Relaxed point defects in SrCu2O2 (I41/amd)

Each is one defect in a periodic cell, named by the atoms that it adds and removes. Nearby atoms may have rearranged, and its site needn't be the most stable one. Unless it was free, the lattice is the bulk crystal's, which may come from another functional.

N in place of one O atom (Cu20NO19Sr10, charge +1), loosely relaxed in r2SCAN:
50
Lattice="0 0 9.7948 -8.1893 -2.7298 4.8974 2.7298 -8.1893 4.8974" pbc="T T T"
Sr 0.017 -1.365 1.222
Cu 1.356 -4.094 2.482
Sr -2.73 -1.36 3.671
O 0.023 -1.361 3.706
Cu -0.016 -5.433 4.905
Cu -5.442 -2.771 4.88
Cu 0.013 -2.676 4.987
Cu 0.005 -0.064 5.067
O -2.763 -6.817 6.143
O -5.467 -4.131 6.112
Sr -2.733 -4.096 6.12
O -2.722 -1.349 6.099
O 0.004 -4.09 6.161
Cu -1.3 -1.288 7.244
Cu 1.351 -6.815 7.342
Cu -4.104 -6.825 7.398
Cu -1.398 -6.8 7.377
O 0.024 -1.305 8.525
O -2.673 -9.574 8.577
O -5.477 -6.796 8.615
O -0.01 -6.782 8.571
Sr -5.454 -4.088 8.556
O -2.713 -4.074 8.566
Sr -0.004 -4.082 8.6
Cu -2.731 -8.182 9.773
Cu -2.763 -5.456 9.779
Cu -2.703 -2.72 9.803
O -5.459 -9.581 11.035
O -2.803 -6.823 11.016
Sr -0.042 -6.763 11.034
O -5.433 -4.083 10.989
O 0.009 -4.083 11.033
O -2.666 -1.354 11.029
Sr -5.452 -6.827 11.053
Cu -6.87 -4.015 12.112
Cu -4.069 -9.551 12.227
Cu -4.102 -4.092 12.247
Cu -1.389 -4.076 12.221
Cu -1.324 -9.528 12.252
O -2.703 -9.534 13.455
Sr -2.725 -6.814 13.482
O -0.045 -6.81 13.485
O -2.736 -4.082 13.47
O -5.464 -6.94 13.559
Cu -5.47 -8.687 14.25
Cu 0.012 -8.172 14.712
Cu -5.451 -5.519 14.71
N -5.465 -9.502 15.91
Sr -2.689 -9.489 15.923
Sr -5.461 -9.528 18.404

N in place of one O atom (Cu20NO19Sr10, atomic moments summing to 0.9 μB), loosely relaxed in r2SCAN:
50
Lattice="0 0 9.7948 -8.1893 -2.7298 4.8974 2.7298 -8.1893 4.8974" pbc="T T T"
Sr 0.007 -1.359 1.225
Sr -2.731 -1.368 3.665
O 0.013 -1.379 3.67
Cu -0.009 -5.466 4.907
Cu -5.447 -2.726 4.908
Cu 0.008 -2.745 4.896
O -2.739 -6.829 6.104
O -5.469 -4.093 6.135
Sr -2.728 -4.094 6.118
O 0 -4.1 6.135
O -2.721 -1.379 6.102
Cu -4.11 -6.834 7.327
Cu -1.384 -6.824 7.347
Cu -4.075 -1.365 7.34
Cu -1.35 -1.355 7.326
Cu 1.354 -6.826 7.359
O -2.695 -9.558 8.567
O -5.461 -6.815 8.575
O -0.022 -6.813 8.577
Sr -5.449 -4.106 8.572
O -2.723 -4.095 8.555
Sr -0.009 -4.085 8.57
O 0.003 -1.355 8.574
Cu -2.728 -8.189 9.791
Cu -2.742 -5.462 9.782
Cu -2.714 -2.729 9.783
O -5.457 -9.565 11.045
Sr -5.463 -6.827 11.02
O -2.765 -6.822 11.018
Sr -0.032 -6.816 11.017
O -5.454 -4.115 11.01
O -0.006 -4.098 11.008
O -2.702 -1.369 11.018
Cu -6.823 -4.086 12.236
Cu -4.096 -4.098 12.248
Cu -1.368 -4.09 12.239
Cu 1.361 -4.103 12.24
Cu -4.083 -9.551 12.263
O -2.7 -9.541 13.475
O -5.459 -6.813 13.464
Sr -2.725 -6.826 13.46
O -0.022 -6.824 13.463
O -2.728 -4.083 13.474
Cu -5.445 -10.906 14.685
Cu -5.465 -8.204 14.683
Cu 0.003 -8.189 14.691
Cu -5.464 -5.448 14.69
N -5.459 -9.554 15.869
Sr -2.691 -9.556 15.917
Sr -5.458 -9.557 18.409

N in place of one O atom (Cu48NO47Sr24, charge -1), relaxed in r2SCAN:
120
Lattice="-5.4596 5.4596 -9.7948 -8.1893 -8.1893 -4.8974 -8.1893 8.1893 4.8974" pbc="T T T"
O -13.647 -1.371 -13.471
Cu -12.283 -1.372 -12.232
O -13.649 1.388 -11.051
O -10.881 -1.363 -11.033
Sr -16.349 1.344 -11.014
Sr -10.948 1.346 -11.018
Cu -13.651 -2.708 -9.792
Cu -13.65 -0.023 -9.807
Cu -19.106 2.73 -9.801
Cu -13.653 2.732 -9.799
Cu -8.192 2.724 -9.799
Cu -8.194 5.458 -9.792
O -10.9 -4.138 -8.577
N -13.649 -1.359 -8.567
Sr -10.978 -1.363 -8.577
O -8.156 -1.359 -8.569
O -16.397 1.398 -8.578
O -10.905 1.402 -8.588
O -19.107 4.097 -8.571
Sr -16.376 4.083 -8.57
O -13.652 4.103 -8.573
Sr -10.921 4.084 -8.576
O -8.193 4.089 -8.567
Sr -5.464 4.097 -8.57
O -16.359 6.822 -8.6
O -10.943 6.821 -8.598
Cu -15.009 1.361 -7.361
Cu -12.299 1.364 -7.38
Cu -6.831 1.359 -7.35
Cu -17.713 6.826 -7.361
Cu -15.006 6.819 -7.357
Cu -12.298 6.817 -7.356
Cu -9.587 6.821 -7.361
Cu -9.544 -4.107 -7.345
Cu -9.559 1.375 -7.344
Cu -6.828 6.825 -7.341
O -8.177 -4.095 -6.117
Sr -13.647 -1.368 -6.141
O -10.871 -1.367 -6.121
Sr -8.195 -1.363 -6.137
O -13.647 1.388 -6.12
O -8.192 1.358 -6.116
Sr -19.133 4.112 -6.117
O -16.384 4.102 -6.13
Sr -13.646 4.077 -6.13
O -10.908 4.106 -6.14
Sr -8.166 4.113 -6.122
O -5.463 4.08 -6.148
O -13.652 6.823 -6.118
O -8.227 6.826 -6.138
Sr -13.649 9.549 -6.125
O -16.376 9.554 -6.137
O -10.921 9.556 -6.136
Cu -10.906 -2.731 -4.893
Cu -10.91 0.007 -4.903
Cu -5.458 -0.005 -4.907
Cu -16.377 2.731 -4.907
Cu -10.915 2.733 -4.921
Cu -5.462 2.736 -4.9
Cu -16.375 5.465 -4.898
Cu -10.918 5.46 -4.899
Cu -16.375 8.189 -4.907
Cu -10.927 8.192 -4.903
O -10.923 -4.098 -3.666
Sr -8.188 -4.098 -3.676
O -5.456 -4.09 -3.672
O -13.644 -1.371 -3.668
O -8.182 -1.367 -3.693
O -16.368 1.369 -3.67
Sr -13.645 1.354 -3.689
O -10.929 1.376 -3.678
Sr -8.184 1.371 -3.682
O -5.458 1.36 -3.676
Sr -2.734 1.373 -3.678
O -13.642 4.087 -3.687
O -8.205 4.052 -3.684
Sr -13.648 6.824 -3.68
O -10.954 6.827 -3.673
Sr -8.131 6.826 -3.678
O -13.654 9.553 -3.685
Cu -9.542 -1.361 -2.456
Cu -6.823 -1.366 -2.455
Cu -4.101 -1.372 -2.451
Cu -15.002 4.095 -2.452
Cu -12.279 4.09 -2.454
Cu -6.808 4.101 -2.478
Cu -4.098 4.096 -2.464
Cu -12.291 9.558 -2.451
Cu -12.277 -1.372 -2.443
Cu -9.56 4.083 -2.449
Cu -9.564 9.564 -2.449
O -10.905 -1.36 -1.222
O -5.463 -1.365 -1.221
Sr -16.377 1.366 -1.228
O -13.645 1.369 -1.238
Sr -10.911 1.363 -1.238
O -8.189 1.367 -1.243
Sr -5.462 1.381 -1.237
O -2.725 1.36 -1.231
O -10.922 4.095 -1.216
O -5.458 4.076 -1.22
O -13.644 6.822 -1.241
Sr -10.912 6.827 -1.237
O -8.234 6.821 -1.222
O -10.927 9.554 -1.218
Cu -13.644 -0.001 -0.012
Cu -8.187 -0.002 -0.021
Cu -13.646 2.735 -0.006
Cu -8.187 2.727 -0.006
Cu -2.728 2.726 0
Cu -13.646 5.459 -0.012
Cu -8.199 5.459 0.009
Cu -8.196 8.191 -0.001
Sr -10.92 4.094 1.221
O -8.186 4.087 1.231
Sr -5.457 4.098 1.214
O -10.926 6.817 1.212
Cu -9.56 6.827 2.442
Cu -6.825 6.823 2.45
O -8.196 6.829 3.674
